Relaxed structures from a DFT study of CO adsorbed on Ni(111)

They can include metastable forms and reference structures, such as a clean host or a free molecule. Learned potentials proposed many of the starting structures, and made any amorphous part.

A slab (CNi64O, net moment 38.6 μB), relaxed in rev-vdW-DF2 with the first 32 atoms held:
66
Lattice="9.8909 0 0 -4.9455 8.5658 0 0 0 22.5" pbc="T T F"
Ni 0 0 6
Ni 2.473 0 6
Ni 4.946 0 6
Ni 7.418 0 6
Ni -1.236 2.141 6
Ni 1.236 2.141 6
Ni 3.709 2.141 6
Ni 6.182 2.141 6
Ni -2.473 4.283 6
Ni 0 4.283 6
Ni 2.473 4.283 6
Ni 4.946 4.283 6
Ni -3.709 6.424 6
Ni -1.236 6.424 6
Ni 1.236 6.424 6
Ni 3.709 6.424 6
Ni 0 1.428 8.019
Ni 2.473 1.428 8.019
Ni 4.946 1.428 8.019
Ni 7.418 1.428 8.019
Ni -1.236 3.569 8.019
Ni 1.236 3.569 8.019
Ni 3.709 3.569 8.019
Ni 6.182 3.569 8.019
Ni -2.473 5.71 8.019
Ni 0 5.71 8.019
Ni 2.473 5.71 8.019
Ni 4.946 5.71 8.019
Ni -3.709 7.852 8.019
Ni -1.236 7.852 8.019
Ni 1.236 7.852 8.019
Ni 3.709 7.852 8.019
Ni 1.241 0.711 10.032
Ni 3.713 0.714 10.029
Ni 6.186 0.711 10.031
Ni 8.659 0.709 10.031
Ni 0.007 2.854 10.031
Ni 2.48 2.859 10.037
Ni 4.949 2.859 10.036
Ni 7.421 2.853 10.03
Ni -1.231 4.995 10.031
Ni 1.247 4.993 10.036
Ni 3.714 4.994 10.025
Ni 6.181 4.992 10.036
Ni -2.471 7.135 10.029
Ni 0.006 7.135 10.028
Ni 2.481 7.131 10.036
Ni 4.946 7.13 10.037
Ni 7.425 -0.001 12.027
Ni -1.231 2.138 12.029
Ni 1.239 2.139 12.027
Ni 3.715 2.113 12.022
Ni 6.191 2.139 12.027
Ni -2.466 4.276 12.027
Ni 0.004 4.278 12.027
Ni -3.681 6.434 12.022
Ni -1.232 6.421 12.028
Ni 1.218 6.435 12.021
Ni -4.942 8.565 12.027
Ni -2.469 8.563 12.028
Ni 0.005 8.563 12.028
Ni 2.474 4.277 12.093
Ni 4.953 4.278 12.093
Ni 3.715 6.426 12.093
C 3.715 4.994 13.406
O 3.713 4.997 14.592

A slab (CNi64O, net moment 38.6 μB), relaxed in rev-vdW-DF2 with the first 32 atoms held:
66
Lattice="9.8909 0 0 -4.9455 8.5658 0 0 0 22.5" pbc="T T F"
Ni 0 0 6
Ni 2.473 0 6
Ni 4.946 0 6
Ni 7.418 0 6
Ni -1.236 2.141 6
Ni 1.236 2.141 6
Ni 3.709 2.141 6
Ni 6.182 2.141 6
Ni -2.473 4.283 6
Ni 0 4.283 6
Ni 2.473 4.283 6
Ni 4.946 4.283 6
Ni -3.709 6.424 6
Ni -1.236 6.424 6
Ni 1.236 6.424 6
Ni 3.709 6.424 6
Ni 0 1.428 8.019
Ni 2.473 1.428 8.019
Ni 4.946 1.428 8.019
Ni 7.418 1.428 8.019
Ni -1.236 3.569 8.019
Ni 1.236 3.569 8.019
Ni 3.709 3.569 8.019
Ni 6.182 3.569 8.019
Ni -2.473 5.71 8.019
Ni 0 5.71 8.019
Ni 2.473 5.71 8.019
Ni 4.946 5.71 8.019
Ni -3.709 7.852 8.019
Ni -1.236 7.852 8.019
Ni 1.236 7.852 8.019
Ni 3.709 7.852 8.019
Ni 1.239 0.712 10.034
Ni 3.712 0.714 10.029
Ni 6.188 0.714 10.029
Ni 8.661 0.713 10.033
Ni 2.47 2.848 10.038
Ni 7.428 2.849 10.039
Ni 0.004 2.85 10.033
Ni 4.95 2.854 10.031
Ni -1.233 4.992 10.029
Ni 1.242 4.991 10.03
Ni 3.713 4.995 10.032
Ni 6.185 4.994 10.031
Ni -2.471 7.136 10.029
Ni 0.004 7.136 10.031
Ni 2.48 7.136 10.03
Ni 4.95 7.144 10.038
Ni 3.713 2.139 12.026
Ni 6.186 2.14 12.026
Ni -2.47 4.28 12.026
Ni 0.004 4.306 12.022
Ni 2.477 4.279 12.026
Ni 4.949 4.281 12.029
Ni -3.705 6.423 12.026
Ni -1.232 6.421 12.028
Ni 1.243 6.421 12.028
Ni 3.715 6.423 12.026
Ni -2.445 8.55 12.022
Ni 0.005 8.564 12.028
Ni 2.455 8.551 12.022
Ni -1.233 2.14 12.096
Ni 1.244 2.14 12.1
Ni -4.94 8.56 12.099
C 0.002 1.427 13.413
O 0.005 1.425 14.599

A slab (CNi64O, net moment 38.6 μB), relaxed in rev-vdW-DF2 with the first 32 atoms held:
66
Lattice="9.8909 0 0 -4.9455 8.5658 0 0 0 22.5" pbc="T T F"
Ni 0 0 6
Ni 2.473 0 6
Ni 4.946 0 6
Ni 7.418 0 6
Ni -1.236 2.141 6
Ni 1.236 2.141 6
Ni 3.709 2.141 6
Ni 6.182 2.141 6
Ni -2.473 4.283 6
Ni 0 4.283 6
Ni 2.473 4.283 6
Ni 4.946 4.283 6
Ni -3.709 6.424 6
Ni -1.236 6.424 6
Ni 1.236 6.424 6
Ni 3.709 6.424 6
Ni 0 1.428 8.019
Ni 2.473 1.428 8.019
Ni 4.946 1.428 8.019
Ni 7.418 1.428 8.019
Ni -1.236 3.569 8.019
Ni 1.236 3.569 8.019
Ni 3.709 3.569 8.019
Ni 6.182 3.569 8.019
Ni -2.473 5.71 8.019
Ni 0 5.71 8.019
Ni 2.473 5.71 8.019
Ni 4.946 5.71 8.019
Ni -3.709 7.852 8.019
Ni -1.236 7.852 8.019
Ni 1.236 7.852 8.019
Ni 3.709 7.852 8.019
Ni 1.243 0.71 10.028
Ni 3.717 0.707 10.036
Ni 6.182 0.705 10.037
Ni 8.656 0.71 10.029
Ni 4.95 2.85 10.031
Ni 0.004 2.856 10.029
Ni 2.477 2.852 10.031
Ni 7.423 2.852 10.032
Ni -1.228 5 10.037
Ni 1.24 5 10.036
Ni 3.713 4.995 10.03
Ni 6.189 4.995 10.031
Ni -2.462 7.135 10.036
Ni 0.005 7.136 10.025
Ni 2.472 7.134 10.036
Ni 4.951 7.136 10.031
Ni 2.454 0.011 12.021
Ni 7.447 0.009 12.022
Ni -1.232 2.139 12.028
Ni 1.242 2.139 12.028
Ni 3.716 2.14 12.027
Ni 6.186 2.14 12.027
Ni -2.47 4.28 12.027
Ni 0.006 4.254 12.022
Ni 2.482 4.28 12.027
Ni 4.951 4.279 12.029
Ni -3.705 6.419 12.027
Ni 3.716 6.418 12.027
Ni -4.94 8.562 12.028
Ni 4.952 0 12.093
Ni -1.234 6.419 12.093
Ni 1.245 6.419 12.091
C 0.009 7.133 13.406
O 0.011 7.132 14.591
